Relaxed structures: NaCuTiN2

In NaCuTiN2, every Ti atom was replaced by Sn or Hf. Each began in the structure of NaCuTiN2, and the atoms and the lattice relaxed within its symmetry.

NaCuTiN2 (P-4m2), relaxed in PBEsol (VASP):
{"group": "P-4m2", "cell": {"a": 3.533, "c": 5.517}, "sites": [["Cu", "1d", 0, 0, 0.5], ["N", "2g", 0, 0.5, 0.672], ["Na", "1a", 0, 0, 0], ["Ti", "1c", 0.5, 0.5, 0.5]]}

NaCuSnN2 (P-4m2), held on the lattice of NaCuTiN2, relaxed in PBEsol (VASP):
{"group": "P-4m2", "cell": {"a": 3.533, "c": 5.517}, "sites": [["Cu", "1d", 0, 0, 0.5], ["N", "2g", 0, 0.5, 0.7193], ["Na", "1a", 0, 0, 0], ["Sn", "1c", 0.5, 0.5, 0.5]]}
